Tetragonal FrRb2TaTe4 from first principles

FrRb2TaTe4 was built from FrRb2TaTe4 (I-42m; itself a constructed crystal) by rearranging the Rb and Fr atoms into a pattern of space group P222.

HSE06: hybrid DFT (VASP), gave the structure
r2SCAN: meta-GGA DFT (VASP), relaxed for itself
PET-MAD-S 1.6: machine-learned potential, relaxed for itself

Computing times, on virtual CPUs of a shared Intel Xeon server
Method | k-points | One run
HSE06 (VASP) | 2×2×2 | 14 min on 16 CPUs
r2SCAN (VASP) | 3×3×3 | 5 min on 6 CPUs
sX-LDA (VASP) | 2×2×2 | 13 min on 16 CPUs
PET-MAD-S 1.6 | n/a | under 1 s on 1 CPU
One run is the wall time to compute the 16-atom cell from scratch, at fixed geometry with those k-points, plus any analysis of its bands, orbitals and charges, which differs between methods. Semilocal runs correct the energies, forces and stresses of HSE06 (VASP) for a coarse k-mesh, and a single run's time leaves them out.

Spin-orbit coupling is left out of the properties listed below, though the crystal holds Te. The HSE06 k-mesh is coarse, which can put its gap about 0.05 eV off.

The crystal is tetragonal (P-42m). Its primitive cell in extended XYZ format, in Å:
16
Lattice="-8.9139 0 0 0 -9.2056 0 0 0 9.2056" pbc="T T T"
Rb 0 -4.603 0
Rb -4.457 0 4.603
Rb -4.457 0 0
Rb -4.457 -4.603 4.603
Fr 0 -4.603 4.603
Fr 0 0 0
Te -7.38 -7.711 3.108
Te -2.966 -3.082 7.684
Te -7.38 -1.494 6.097
Te -2.966 -6.124 1.521
Te -5.948 -6.124 7.684
Te -1.534 -1.494 3.108
Te -1.534 -7.711 6.097
Te -5.948 -3.082 1.521
Ta 0 0 4.603
Ta -4.457 -4.603 0

At 0 K, PET-MAD-S 1.6 finds a vibration that is very soft or unstable. In HSE06 another ordering, of space group I-42m, lies 6 meV/atom lower.

Property | Method and value
Band gap (eV) | HSE06 gives 2.13, r2SCAN gives 1.70
Formation energy (eV/atom) | HSE06 gives −0.884, r2SCAN gives −0.960, PET-MAD-S 1.6 gives −0.964
Volume per atom (Å³) | HSE06 gives 47.21, r2SCAN gives 46.58, PET-MAD-S 1.6 gives 46.08
Harmonic-mean electron mass (m_e) | r2SCAN gives 0.829
Harmonic-mean hole mass (m_e) | r2SCAN gives 1.01

In HSE06 the gap is direct in this ordered cell; the valence edge is mainly Te p; the conduction edge is mainly Ta d.